Relaxed structures: Fm-3m K2Te(110) on Fd-3m Ge(110)

1 cell of K2Te(110) on 2 of Ge(110), with [1-10] along [001]; the film is strained by −1.6% and −1.6% in the plane and +1.3% along its normal. The learned potential PET-MAD placed the film on the substrate, for up to three pairs of terminations. DFT then relaxed up to 6 Å on each side of the interface, with the rest of the substrate held and the rest of the film rigid, and the same atoms of each slab alone.

The interface (44 Ge, 4 H, 14 K and 7 Te atoms), relaxed in r2SCAN+rVV10:
69
Lattice="0 5.658 0 -8.0016 0 0 0 0 56" pbc="T T F"
H -7.991 1.942 7.416
H -3.99 1.942 7.416
H -6 5.136 7.413
H -1.999 5.136 7.413
Ge -7.998 2.852 8.658
Ge -3.997 2.852 8.658
Ge -5.997 4.229 8.658
Ge -1.997 4.229 8.658
Ge -5.998 0.001 10.63
Ge -1.997 0.001 10.63
Ge -7.998 1.418 10.629
Ge -3.997 1.418 10.629
Ge -8 2.829 12.632
Ge -3.999 2.829 12.632
Ge -5.999 4.246 12.632
Ge -1.998 4.246 12.632
Ge -6.001 0 14.633
Ge -2 0 14.633
Ge -4.001 1.415 14.633
Ge 0 1.415 14.633
Ge -4.001 2.829 16.633
Ge 0 2.829 16.633
Ge -6.001 4.244 16.633
Ge -2 4.244 16.633
Ge -6.001 0 18.634
Ge -2 0 18.634
Ge -4.001 1.415 18.634
Ge 0 1.415 18.634
Ge -4.001 2.829 20.634
Ge 0 2.829 20.634
Ge -6.001 4.244 20.634
Ge -2 4.244 20.634
Ge -6.001 0 22.634
Ge -2 0 22.634
Ge -4.001 1.415 22.634
Ge 0 1.415 22.634
Ge -4.005 2.84 24.629
Ge -1.984 4.219 24.606
Ge -6.008 4.254 24.634
Ge -7.991 2.788 24.704
Ge -2.046 0.005 26.612
Ge -4.012 1.472 26.648
Ge -5.956 5.584 26.688
Ge -7.971 1.345 26.755
Ge -2.207 3.8 28.157
Ge -7.946 3.036 28.663
Ge -5.831 4.373 28.801
Ge -4.149 2.528 28.944
K -3.025 5.542 30.869
Te -0.56 2.413 31.252
K -6.799 5.319 31.639
K -2.46 2.583 34.087
K -6.421 2.556 34.177
Te -4.443 5.399 34.179
Te -0.454 2.573 37.038
K -6.434 5.401 37.038
K -2.474 5.403 37.037
K -6.475 2.574 39.948
K -2.434 2.572 39.949
Te -4.454 5.402 39.949
Te -0.454 2.573 42.86
K -6.434 5.401 42.86
K -2.474 5.403 42.859
K -6.472 2.577 45.725
K -2.441 2.574 45.721
Te -4.46 5.406 45.814
Te -0.463 2.582 48.536
K -6.594 5.408 48.597
K -2.339 5.414 48.607

The strained slab of Fm-3m K2Te(110) alone (14 K and 7 Te atoms), relaxed in r2SCAN+rVV10:
21
Lattice="0 5.658 0 -8.0016 0 0 0 0 30.72" pbc="T T F"
K -6.611 5.414 6.715
K -2.356 5.419 6.7
Te -0.481 2.586 6.775
Te -4.476 5.412 9.496
K -6.49 2.582 9.584
K -2.458 2.579 9.589
K -2.49 5.406 12.449
Te -0.47 2.576 12.451
K -6.45 5.404 12.45
K -6.491 2.577 15.36
K -2.45 2.575 15.361
Te -4.471 5.405 15.362
Te -0.47 2.576 18.273
K -6.45 5.404 18.272
K -2.49 5.406 18.271
K -6.488 2.58 21.137
K -2.457 2.577 21.133
Te -4.476 5.409 21.227
Te -0.479 2.584 23.948
K -6.61 5.411 24.01
K -2.355 5.417 24.02
